Relaxed structures from a DFT study of an O vacancy holding one H in amorphous In-Ga-Zn oxide (In:Ga:Zn = 3:1:1)

They can include metastable forms and reference structures, such as a clean host or a free molecule. Learned potentials proposed many of the starting structures, and made any amorphous part.

A periodic cell (Ga14HIn42O97Zn14, charge +1), relaxed in HSE06:
168
Lattice="12.9117 0 0 0 12.9117 0 0 0 12.9117" pbc="T T T"
O 2.496 5.451 0.017
O 7.778 2.895 0.059
O 10.615 3.009 0.165
O 10.127 7.977 0.288
O 12.122 5.641 0.368
In 12.158 1.706 0.502
O 2.195 8.261 0.471
O 10.944 12.736 0.651
O 8.052 12.454 0.756
O 9.111 5.6 0.916
O 4.921 8.748 0.876
In 6.124 11.319 0.857
In 3.753 6.888 1.118
Zn 8.563 9.031 1.069
O 0.847 0.537 1.162
O 3.883 11.455 1.176
O 12.083 9.607 1.251
In 0.959 5.207 1.397
In 3.975 0.751 1.456
In 7.071 1.527 1.458
In 12.805 11.616 1.451
Ga 7.211 5.955 1.555
O 3.044 2.749 1.704
In 10.98 6.638 1.687
O 5.363 5.722 1.845
Zn 0.9 8.661 1.844
In 9.604 3.751 1.889
O 5.821 0.104 2.273
In 9.562 12.454 2.321
O 7.412 7.684 2.441
O 9.32 10.23 2.413
O 8.977 1.658 2.511
O 5.823 2.876 2.562
O 0.166 6.973 2.562
O 2.813 5.851 2.803
In 4.142 4.152 2.887
O 7.898 4.714 2.94
In 5.579 8.764 2.898
O 1.108 10.43 2.857
Zn 3.001 11.092 2.936
Zn 11.063 9.78 3.045
O 6.497 10.582 2.961
O 12.298 1.77 3.131
In 1.531 2.017 3.096
O 2.912 0.219 3.234
O 0.775 4.135 3.202
O 11.433 11.802 3.179
O 3.629 9.254 3.345
O 10.121 7.247 3.438
In 11.714 3.748 3.844
Ga 6.674 3.762 3.953
Zn 8.152 10.35 3.984
Zn 6.271 12.353 4
In 1.317 6.081 4.276
In 8.256 7.344 4.337
Zn 9.114 1.957 4.405
H 9.201 4.413 4.409
O 8.354 12.292 4.351
O 3.172 2.833 4.458
In 12.162 0.181 4.62
O 11.831 9.014 4.629
O 5.213 4.583 4.776
Ga 11.259 7.323 4.896
In 0.708 9.969 4.893
O 7.311 2.342 4.958
O 12.179 5.767 4.987
O 5.628 8.218 5.03
O 1.138 0.955 5.123
O 9.732 3.943 5.078
In 3.351 0.823 5.256
O 1.696 7.89 5.383
In 3.636 8.79 5.358
O 5.057 12.602 5.42
O 10.423 1.057 5.537
O 7.566 5.827 5.455
O 8.228 9.13 5.473
O 2.533 10.625 5.579
Zn 5.689 6.33 5.738
O 12.639 11.522 5.948
O 12.339 3.081 6.035
In 3.535 4.027 6.218
O 1.634 5.06 6.227
O 10.027 7.258 6.277
In 9.197 12.468 6.308
Ga 0.827 2.04 6.586
O 3.924 6.188 6.614
Ga 7.022 2.152 6.732
In 8.976 5.17 6.781
In 12.557 5.038 6.918
Zn 6.561 9.039 6.868
O 10.053 10.774 6.945
O 2.614 2.148 7.024
Ga 9.574 8.946 6.985
Zn 10.693 2.396 7.125
O 7.592 0.39 7.293
O 5.333 1.745 7.297
In 2.144 7.041 7.413
Ga 2.516 10.636 7.435
In 5.423 12.46 7.473
O 7.986 3.416 7.586
O 3.372 8.966 7.558
O 10.761 4.347 7.749
O 6.067 7.231 7.674
O 3.272 12.282 7.705
In 11.977 10.91 7.829
O 0.127 6.808 7.882
O 5.86 10.5 7.941
O 4.551 4.165 8.102
O 0.313 1.344 8.24
O 8.237 9.023 8.249
O 10.077 1.035 8.368
Ga 4.799 5.984 8.435
O 0.991 10.204 8.356
O 11.002 8.997 8.583
O 8.766 5.766 8.741
In 2.241 0.806 8.814
Ga 5.018 2.6 8.923
Zn 7.443 4.238 9.348
O 3.303 6.803 9.252
In 7.391 7.34 9.28
In 8.053 0.696 9.39
Zn 4.073 8.671 9.445
Ga 10.231 4.666 9.544
O 5.94 12.779 9.583
In 12.194 7.466 9.66
O 12.034 11.824 9.669
In 11.689 1.062 9.766
O 6.129 5.645 9.81
O 3.721 1.777 9.877
O 6.66 2.47 9.886
In 9.511 9.73 9.912
In 6.356 10.739 10.037
O 11.431 3.314 10.227
O 8.344 11.534 10.196
O 5.882 8.721 10.363
O 2.198 12.389 10.449
In 0.854 10.607 10.46
O 0.713 6.13 10.606
O 10.916 6.057 10.597
O 8.676 8.004 10.745
O 2.651 9.245 10.768
O 8.882 4.286 10.858
O 9.35 1.128 11.039
In 4.405 0.178 11.13
O 12.559 8.909 11.136
In 2.344 7.097 11.343
O 12.805 1.006 11.514
In 12.47 4.616 11.514
Zn 5.428 5.518 11.634
O 10.254 10.401 11.748
O 4.998 11.136 11.703
Zn 6.162 2.638 11.837
O 4.666 3.805 11.837
Ga 9.26 2.786 11.865
In 9.143 6.392 11.898
O 4.389 7.103 11.936
Ga 1.408 0.127 12.133
In 9.42 12.218 12.108
Ga 6.022 8.273 12.271
O 2.955 1.102 12.468
Ga 11.375 9.197 12.515
In 2.827 3.292 12.568
O 6.983 6.609 12.6
O 1.181 11.187 12.562
O 5.593 0.98 12.732
In 3.233 10.03 12.691
O 7.184 9.693 12.837
O 0.71 3.391 12.855

A periodic cell (Ga14HIn42O97Zn14, charge +1), relaxed in r2SCAN:
168
Lattice="12.9117 0 0 0 12.9117 0 0 0 12.9117" pbc="T T T"
O 7.842 2.914 0.134
O 10.645 3.08 0.295
O 10.16 7.95 0.259
H 11.401 4.448 0.44
O 11.923 5.312 0.378
O 2.167 8.269 0.417
In 12.135 1.666 0.592
O 10.915 12.743 0.693
O 4.91 8.818 0.816
O 8.022 12.463 0.787
O 9.121 5.605 0.919
In 6.111 11.307 0.866
Zn 8.571 9.04 1.02
In 3.706 6.921 1.1
O 0.872 0.508 1.174
O 3.853 11.462 1.192
O 12.065 9.578 1.254
In 0.989 5.1 1.391
In 3.926 0.734 1.483
In 7.041 1.539 1.519
Ga 7.177 6.01 1.512
In 12.799 11.587 1.458
O 3.025 2.768 1.71
In 10.941 6.649 1.714
Zn 0.879 8.643 1.799
O 5.329 5.843 1.893
In 9.456 3.769 2.034
O 5.778 0.113 2.311
O 0.113 6.892 2.374
O 7.438 7.728 2.384
O 9.3 10.205 2.391
In 9.527 12.441 2.38
O 8.94 1.654 2.582
O 5.899 2.992 2.598
O 2.745 5.81 2.753
O 1.117 10.379 2.828
In 4.158 4.151 2.898
In 5.567 8.707 2.852
O 6.462 10.551 2.942
O 7.833 4.907 2.966
Zn 2.999 11.056 2.952
O 12.264 1.75 3.092
Zn 11.021 9.739 3.056
In 1.514 2.018 3.151
O 0.691 4.108 3.223
O 11.429 11.737 3.179
O 2.883 0.183 3.267
O 3.594 9.168 3.282
O 10.09 7.263 3.467
In 11.613 3.705 3.975
Zn 8.117 10.24 3.961
Zn 6.26 12.301 4.004
Ga 6.71 3.898 4.056
In 1.283 6.04 4.264
In 8.193 7.175 4.294
O 8.301 12.195 4.322
Zn 9.114 2.041 4.472
O 3.167 2.802 4.467
In 12.171 0.127 4.606
O 11.826 8.972 4.613
O 5.147 4.625 4.797
Ga 11.212 7.307 4.943
In 0.719 9.914 4.866
O 7.26 2.371 4.962
O 12.161 5.764 4.982
O 5.641 8.186 4.997
O 1.126 0.934 5.145
In 3.336 0.765 5.302
O 1.677 7.881 5.33
In 3.645 8.758 5.323
O 9.886 3.632 5.359
O 8.201 9.021 5.449
O 5.072 12.567 5.431
O 10.43 0.924 5.48
O 7.505 5.678 5.485
O 2.57 10.627 5.506
Zn 5.672 6.338 5.777
O 12.702 11.478 5.937
O 12.396 3.071 6.055
In 3.524 4.014 6.234
O 1.642 5.08 6.223
O 10 7.191 6.322
In 9.153 12.417 6.264
Ga 0.812 1.995 6.632
O 3.912 6.219 6.635
Ga 6.996 2.137 6.73
In 9.031 5.053 6.731
Zn 6.562 9.054 6.848
In 12.575 5.027 6.933
O 10.058 10.723 6.861
Zn 10.574 2.451 6.963
Ga 9.543 8.91 6.957
O 2.601 2.158 7.061
O 7.564 0.363 7.275
O 5.306 1.748 7.324
In 2.131 7.074 7.408
Ga 2.502 10.661 7.371
O 3.358 8.985 7.512
In 5.431 12.449 7.487
O 7.971 3.36 7.638
O 3.246 12.322 7.631
O 6.069 7.258 7.661
O 10.834 4.369 7.835
O 0.108 6.86 7.831
In 11.968 10.901 7.793
O 5.808 10.465 7.968
O 4.543 4.185 8.127
O 8.226 9.074 8.241
O 10.05 1.099 8.331
O 0.307 1.3 8.285
O 0.997 10.207 8.328
Ga 4.801 6.01 8.44
O 10.995 8.995 8.556
O 8.76 5.736 8.709
In 2.259 0.822 8.839
Ga 5.028 2.623 8.95
Zn 7.44 4.252 9.345
O 3.318 6.856 9.252
In 7.426 7.35 9.252
In 8.093 0.768 9.367
Zn 4.113 8.744 9.37
Ga 10.219 4.678 9.563
In 12.159 7.485 9.615
O 5.939 12.797 9.59
O 11.964 11.788 9.663
In 11.64 1.055 9.765
O 6.138 5.669 9.806
O 3.716 1.833 9.927
O 6.668 2.489 9.928
In 9.538 9.783 9.898
In 6.386 10.758 10.061
O 8.37 11.591 10.192
O 11.375 3.272 10.303
O 5.894 8.728 10.34
In 0.849 10.614 10.434
O 0.752 6.155 10.526
O 2.199 12.388 10.455
O 10.97 6.038 10.614
O 8.735 8.012 10.711
O 2.681 9.284 10.721
O 8.877 4.317 10.9
O 9.396 1.175 11.069
O 12.572 8.895 11.126
In 4.435 0.213 11.152
In 12.639 4.566 11.329
In 2.382 7.144 11.284
O 12.759 0.988 11.547
Zn 5.453 5.533 11.623
O 5.013 11.16 11.724
O 10.24 10.411 11.776
Zn 6.241 2.664 11.88
Ga 9.329 2.833 11.917
O 4.734 3.824 11.886
In 9.152 6.391 11.884
O 4.404 7.102 11.935
Ga 1.386 0.127 12.137
In 9.399 12.243 12.133
Ga 6.013 8.299 12.237
O 2.948 1.095 12.474
In 2.878 3.276 12.544
Ga 11.383 9.206 12.499
O 1.16 11.171 12.55
O 6.988 6.626 12.574
In 3.224 10.062 12.669
O 5.598 1.029 12.766
O 0.738 3.378 12.807
O 7.213 9.707 12.772
O 2.458 5.461 12.865

A periodic cell (Ga14HIn42O97Zn14, charge +1), relaxed in HSE06:
168
Lattice="12.9117 0 0 0 12.9117 0 0 0 12.9117" pbc="T T T"
O 7.768 2.918 0.107
O 10.607 3.066 0.286
O 10.168 7.957 0.264
H 11.386 4.445 0.432
O 11.903 5.3 0.373
O 2.184 8.281 0.43
In 12.108 1.674 0.492
O 10.909 12.75 0.666
O 4.905 8.775 0.842
O 8.03 12.458 0.776
O 9.124 5.607 0.935
In 6.117 11.314 0.863
Zn 8.568 9.028 1.044
In 3.707 6.906 1.1
O 0.817 0.553 1.158
O 12.07 9.62 1.231
O 3.863 11.468 1.172
In 0.968 5.117 1.393
In 3.951 0.758 1.47
In 7.047 1.54 1.5
Ga 7.16 5.979 1.536
In 12.796 11.62 1.453
O 3.001 2.775 1.709
In 10.937 6.651 1.708
Zn 0.867 8.661 1.782
O 5.304 5.78 1.859
In 9.509 3.792 2.084
O 5.793 0.104 2.284
O 0.095 6.901 2.343
O 7.405 7.692 2.428
O 9.307 10.212 2.396
In 9.531 12.458 2.356
O 8.935 1.657 2.568
O 5.81 2.904 2.594
O 2.742 5.828 2.771
O 1.104 10.406 2.829
In 4.129 4.156 2.896
O 7.791 4.795 2.921
In 5.559 8.728 2.869
O 6.456 10.556 2.939
Zn 2.991 11.076 2.921
Zn 11.047 9.783 3.035
In 1.497 2.02 3.134
O 2.885 0.217 3.231
O 12.283 1.754 3.186
O 0.686 4.124 3.208
O 11.424 11.781 3.164
O 3.608 9.218 3.308
O 10.085 7.23 3.465
Zn 8.113 10.266 3.948
In 11.636 3.699 3.998
Ga 6.667 3.803 4.003
Zn 6.248 12.321 3.996
In 1.291 6.034 4.273
In 8.212 7.241 4.327
O 8.296 12.209 4.312
Zn 9.133 2.03 4.469
O 3.137 2.831 4.459
In 12.172 0.128 4.633
O 11.863 8.958 4.552
O 5.166 4.594 4.787
Ga 11.222 7.315 4.921
In 0.723 9.924 4.864
O 7.273 2.339 4.957
O 12.18 5.779 4.988
O 5.612 8.185 5.005
O 1.148 0.904 5.16
In 3.348 0.81 5.253
O 1.694 7.868 5.332
In 3.634 8.775 5.327
O 9.904 3.618 5.371
O 5.052 12.593 5.428
O 10.425 0.901 5.507
O 7.541 5.743 5.482
O 8.193 9.065 5.458
O 2.545 10.611 5.548
Zn 5.683 6.322 5.766
O 12.66 11.45 5.935
O 12.426 3.079 6.084
In 3.53 4.016 6.235
O 1.649 5.077 6.221
In 9.14 12.39 6.237
O 10.021 7.239 6.303
Ga 0.849 1.995 6.623
O 3.927 6.182 6.642
Ga 7.018 2.123 6.728
In 9.023 5.045 6.721
In 12.584 5.041 6.933
Zn 6.553 9.037 6.865
O 10.051 10.732 6.896
O 2.643 2.132 7.033
Zn 10.583 2.464 6.971
Ga 9.543 8.924 6.969
O 7.599 0.359 7.284
O 5.337 1.729 7.322
In 2.155 7.056 7.403
Ga 2.503 10.633 7.406
O 3.363 8.962 7.523
In 5.427 12.452 7.484
O 7.958 3.377 7.614
O 6.059 7.246 7.681
O 3.276 12.263 7.705
O 10.834 4.413 7.816
In 11.968 10.895 7.811
O 0.149 6.838 7.872
O 5.841 10.485 7.955
O 4.545 4.161 8.126
O 0.363 1.315 8.281
O 8.23 9.038 8.253
O 0.991 10.2 8.35
O 10.066 1.16 8.383
Ga 4.802 5.983 8.446
O 10.991 9.007 8.585
O 8.759 5.726 8.701
In 2.286 0.796 8.83
Ga 5.04 2.601 8.938
Zn 7.457 4.242 9.345
O 3.32 6.833 9.255
In 7.422 7.321 9.254
In 8.103 0.752 9.374
Zn 4.114 8.707 9.394
Ga 10.241 4.692 9.556
In 12.174 7.504 9.623
O 12.013 11.826 9.644
O 5.946 12.791 9.589
In 11.689 1.084 9.729
O 6.14 5.651 9.811
O 3.735 1.797 9.907
O 6.673 2.482 9.915
In 9.502 9.746 9.912
In 6.372 10.76 10.044
O 8.359 11.567 10.19
O 11.446 3.313 10.254
O 5.898 8.735 10.357
In 0.853 10.631 10.443
O 2.209 12.391 10.467
O 10.969 6.065 10.605
O 0.748 6.202 10.574
O 8.704 7.983 10.727
O 2.683 9.283 10.742
O 8.908 4.317 10.898
In 4.426 0.195 11.149
O 9.344 1.174 11.094
O 12.566 8.924 11.122
In 12.645 4.6 11.323
In 2.388 7.157 11.301
O 12.777 0.997 11.511
Zn 5.444 5.526 11.627
O 5.021 11.156 11.72
O 10.225 10.41 11.758
Zn 6.183 2.648 11.856
Ga 9.261 2.828 11.939
O 4.687 3.821 11.864
In 9.15 6.378 11.899
O 4.398 7.098 11.937
Ga 1.395 0.138 12.133
In 9.391 12.238 12.118
Ga 6.017 8.286 12.255
O 2.946 1.106 12.478
Ga 11.376 9.223 12.492
In 2.856 3.285 12.561
O 6.983 6.613 12.601
O 1.164 11.197 12.557
In 3.235 10.059 12.673
O 5.578 1.012 12.76
O 0.728 3.4 12.781
O 7.193 9.691 12.819
O 2.443 5.47 12.892

A periodic cell (Ga14HIn42O97Zn14, charge +1), relaxed in r2SCAN:
168
Lattice="12.9117 0 0 0 12.9117 0 0 0 12.9117" pbc="T T T"
O 7.981 2.876 0.085
O 10.737 3.113 0.175
O 12.279 5.761 0.276
O 10.154 8.009 0.281
O 2.171 8.228 0.435
In 12.184 1.697 0.536
O 10.929 12.774 0.661
O 4.91 8.918 0.757
O 8.003 12.457 0.787
O 9.228 5.653 0.906
In 6.083 11.265 0.875
Zn 8.599 9.098 0.994
In 3.717 6.902 1.119
O 0.891 0.509 1.152
O 12.101 9.583 1.228
O 3.815 11.451 1.209
In 0.991 5.106 1.394
In 12.832 11.597 1.435
In 3.881 0.688 1.49
In 7.02 1.564 1.476
Ga 7.294 6.146 1.602
In 11.065 6.655 1.612
O 3.003 2.699 1.737
In 9.473 3.699 1.795
Zn 0.894 8.61 1.821
O 5.46 6.347 2.16
O 5.759 0.144 2.295
In 9.545 12.498 2.343
O 9.309 10.26 2.381
O 8.932 1.675 2.539
O 5.878 3.12 2.509
O 7.66 7.845 2.473
O 0.131 6.95 2.585
O 2.779 5.738 2.766
In 5.583 8.573 2.789
O 1.111 10.352 2.835
O 7.92 4.852 2.869
O 6.379 10.513 2.93
In 4.062 4.03 3.018
Zn 11.049 9.812 2.981
Zn 3.007 10.989 2.984
O 12.272 1.714 3.122
O 11.445 11.758 3.138
In 1.492 1.963 3.169
O 0.699 4.093 3.242
O 2.853 0.137 3.298
O 3.616 9.086 3.281
H 9.628 5.83 3.53
O 9.986 6.749 3.526
In 11.608 3.668 3.934
Zn 8.067 10.339 3.885
Ga 6.735 3.966 3.994
Zn 6.218 12.311 3.977
In 1.269 6.014 4.279
O 8.272 12.274 4.273
Zn 9.093 2.062 4.423
O 3.129 2.731 4.53
In 8.06 7.47 4.535
O 11.717 8.882 4.499
In 12.163 0.085 4.622
O 5.138 4.568 4.822
In 0.687 9.805 4.838
O 7.236 2.406 4.898
Ga 11.19 7.235 4.973
O 5.731 8.15 4.987
O 12.142 5.723 5.057
O 1.103 0.876 5.205
O 9.872 3.642 5.322
O 1.667 7.864 5.341
In 3.678 8.714 5.315
In 3.28 0.662 5.351
O 10.417 0.929 5.439
O 7.502 5.685 5.364
O 5.072 12.54 5.437
O 8.16 9.305 5.534
O 2.555 10.582 5.456
Zn 5.648 6.288 5.759
O 12.653 11.358 5.882
O 12.376 3.051 6.065
O 1.648 5.07 6.25
O 9.826 7.311 6.206
In 9.115 12.444 6.223
In 3.506 3.976 6.283
O 3.904 6.238 6.625
Ga 0.777 1.971 6.659
Ga 6.939 2.152 6.662
In 8.974 5.023 6.682
Zn 10.564 2.446 6.93
Zn 6.523 9.112 6.922
In 12.593 4.981 6.981
Ga 9.541 9.014 7.01
O 10.044 10.819 6.952
O 2.543 2.188 7.126
O 7.527 0.391 7.238
O 5.26 1.765 7.296
Ga 2.503 10.659 7.317
In 2.117 7.072 7.416
O 3.364 8.983 7.491
O 3.199 12.362 7.536
In 5.417 12.464 7.493
O 7.886 3.393 7.583
O 6.09 7.255 7.632
O 10.803 4.372 7.821
O 0.079 6.872 7.804
In 11.984 10.909 7.797
O 5.726 10.482 8.026
O 4.553 4.206 8.139
O 10.027 1.106 8.289
O 0.266 1.24 8.29
O 8.196 9.122 8.271
O 1.017 10.222 8.309
Ga 4.8 6.037 8.437
O 10.978 8.983 8.528
O 8.731 5.767 8.633
In 2.242 0.826 8.851
Ga 5.028 2.626 8.942
In 7.423 7.371 9.249
In 8.082 0.762 9.334
Zn 7.405 4.273 9.313
O 3.309 6.861 9.253
Zn 4.079 8.756 9.39
Ga 10.159 4.724 9.527
In 12.185 7.446 9.629
O 5.95 12.812 9.578
O 11.95 11.76 9.675
In 11.594 1.021 9.76
O 6.132 5.701 9.812
O 3.719 1.837 9.921
O 6.672 2.497 9.902
In 9.555 9.803 9.912
In 6.385 10.764 10.093
O 8.361 11.593 10.192
O 5.877 8.729 10.341
O 11.207 3.269 10.369
In 0.865 10.599 10.42
O 2.218 12.368 10.43
O 0.731 6.059 10.505
O 10.914 6.06 10.592
O 8.726 8.031 10.709
O 2.658 9.247 10.736
O 8.805 4.368 10.863
O 9.424 1.143 11.003
O 12.562 8.9 11.091
In 4.474 0.25 11.156
In 2.348 7.065 11.306
O 12.795 1.002 11.494
In 12.457 4.584 11.506
Zn 5.464 5.538 11.631
O 5.007 11.191 11.729
Ga 9.475 2.857 11.755
O 10.251 10.432 11.783
Zn 6.328 2.706 11.869
O 4.785 3.824 11.946
In 9.14 6.42 11.889
O 4.407 7.093 11.959
Ga 1.405 0.122 12.099
In 9.378 12.256 12.132
Ga 6.011 8.31 12.235
O 2.962 1.088 12.46
Ga 11.399 9.214 12.481
O 1.169 11.171 12.53
In 2.897 3.27 12.565
O 7.002 6.646 12.644
O 5.625 1.08 12.745
O 7.232 9.721 12.737
In 3.219 10.041 12.669
O 0.747 3.368 12.845
O 2.541 5.421 12.901

A periodic cell (Ga14HIn42O97Zn14, charge +1), relaxed in HSE06:
168
Lattice="12.9117 0 0 0 12.9117 0 0 0 12.9117" pbc="T T T"
O 2.508 5.435 0.023
O 7.808 2.913 0.086
O 10.62 3.037 0.183
O 12.211 5.66 0.303
O 10.179 8.017 0.271
In 12.145 1.707 0.407
O 2.188 8.248 0.447
O 10.917 12.769 0.63
O 4.914 8.931 0.749
O 8.004 12.462 0.769
O 9.23 5.661 0.919
In 6.087 11.26 0.867
Zn 8.61 9.09 1.007
In 3.704 6.9 1.126
O 0.817 0.568 1.15
O 12.103 9.627 1.208
O 3.818 11.47 1.176
In 0.962 5.106 1.396
In 12.813 11.638 1.43
In 3.904 0.704 1.47
In 7.009 1.572 1.485
Ga 7.292 6.148 1.609
In 11.071 6.675 1.599
O 2.974 2.692 1.739
Zn 0.888 8.643 1.809
In 9.575 3.756 1.905
O 5.457 6.414 2.154
O 5.768 0.135 2.282
In 9.54 12.516 2.313
O 9.322 10.275 2.374
O 8.92 1.685 2.527
O 5.799 3.075 2.518
O 0.135 6.953 2.543
O 7.674 7.839 2.502
O 7.863 4.816 2.843
O 2.789 5.737 2.787
In 5.578 8.572 2.791
O 1.092 10.386 2.836
O 6.368 10.504 2.916
Zn 2.996 11.005 2.935
In 4.008 4.007 3.044
Zn 11.069 9.861 2.974
In 1.468 1.936 3.143
O 11.434 11.809 3.132
O 0.697 4.102 3.228
O 2.855 0.161 3.266
O 12.283 1.715 3.254
O 3.622 9.126 3.276
O 10.03 6.753 3.529
H 9.774 5.81 3.58
Zn 8.059 10.325 3.855
In 11.64 3.659 3.974
Ga 6.693 3.917 3.957
Zn 6.199 12.3 3.968
In 1.277 6.018 4.27
O 8.256 12.258 4.254
Zn 9.105 2.057 4.423
O 3.093 2.738 4.535
In 8.109 7.455 4.533
O 11.761 8.891 4.456
In 12.152 0.084 4.665
O 5.138 4.56 4.813
In 0.693 9.83 4.838
O 7.245 2.404 4.896
Ga 11.227 7.265 4.971
O 5.685 8.167 5.009
O 12.166 5.747 5.058
O 1.123 0.83 5.232
In 3.283 0.682 5.32
O 9.886 3.628 5.339
O 1.681 7.863 5.329
In 3.66 8.75 5.298
O 7.525 5.722 5.392
O 5.055 12.557 5.434
O 10.391 0.9 5.476
O 8.16 9.29 5.511
O 2.534 10.582 5.485
Zn 5.647 6.293 5.751
O 12.611 11.336 5.891
O 12.405 3.057 6.096
O 1.65 5.071 6.234
O 9.87 7.349 6.195
In 9.083 12.395 6.178
In 3.505 3.981 6.292
Ga 0.817 1.972 6.647
O 3.913 6.188 6.649
Ga 6.96 2.134 6.658
In 8.962 4.998 6.698
Zn 10.57 2.453 6.939
Zn 6.506 9.077 6.916
In 12.603 4.997 6.977
Ga 9.534 9.019 7.006
O 10.029 10.82 6.966
O 2.586 2.168 7.104
O 7.562 0.381 7.24
O 5.291 1.74 7.294
Ga 2.5 10.641 7.343
In 2.145 7.063 7.406
O 3.365 8.969 7.489
In 5.417 12.46 7.488
O 7.882 3.38 7.581
O 3.224 12.321 7.578
O 6.076 7.235 7.657
O 10.803 4.421 7.791
O 0.124 6.856 7.837
In 11.973 10.908 7.819
O 5.759 10.489 8.005
O 4.553 4.176 8.145
O 0.323 1.249 8.279
O 8.197 9.075 8.268
O 1.009 10.219 8.323
O 10.044 1.183 8.361
Ga 4.802 6.002 8.45
O 10.971 9 8.551
O 8.735 5.732 8.652
In 2.268 0.802 8.838
Ga 5.04 2.598 8.93
In 7.424 7.33 9.246
In 8.094 0.754 9.334
Zn 7.435 4.251 9.331
O 3.32 6.849 9.255
Zn 4.088 8.729 9.397
Ga 10.226 4.692 9.534
In 12.196 7.475 9.628
O 5.954 12.805 9.571
In 11.655 1.085 9.723
O 12.006 11.814 9.653
O 6.137 5.673 9.821
O 3.738 1.797 9.903
O 6.666 2.489 9.905
In 9.508 9.758 9.918
In 6.373 10.765 10.069
O 8.352 11.569 10.179
O 11.411 3.325 10.261
O 5.885 8.733 10.352
In 0.869 10.623 10.423
O 2.237 12.367 10.438
O 0.744 6.139 10.545
O 10.925 6.083 10.576
O 8.702 7.991 10.719
O 2.668 9.258 10.748
O 8.877 4.327 10.861
O 9.344 1.155 11.041
O 12.564 8.933 11.083
In 4.453 0.222 11.151
In 2.371 7.097 11.319
O 12.815 0.993 11.457
In 12.512 4.628 11.464
Zn 5.457 5.535 11.634
O 10.24 10.432 11.748
O 5.023 11.187 11.718
Zn 6.204 2.673 11.851
Ga 9.278 2.816 11.864
O 4.706 3.838 11.928
In 9.165 6.395 11.892
O 4.402 7.087 11.979
Ga 1.412 0.126 12.095
In 9.364 12.244 12.111
Ga 6.025 8.309 12.245
O 2.945 1.099 12.461
Ga 11.401 9.245 12.468
O 1.165 11.2 12.538
In 2.858 3.275 12.587
O 7.006 6.638 12.655
In 3.242 10.041 12.664
O 5.572 1.052 12.76
O 0.731 3.374 12.813
O 7.239 9.713 12.762
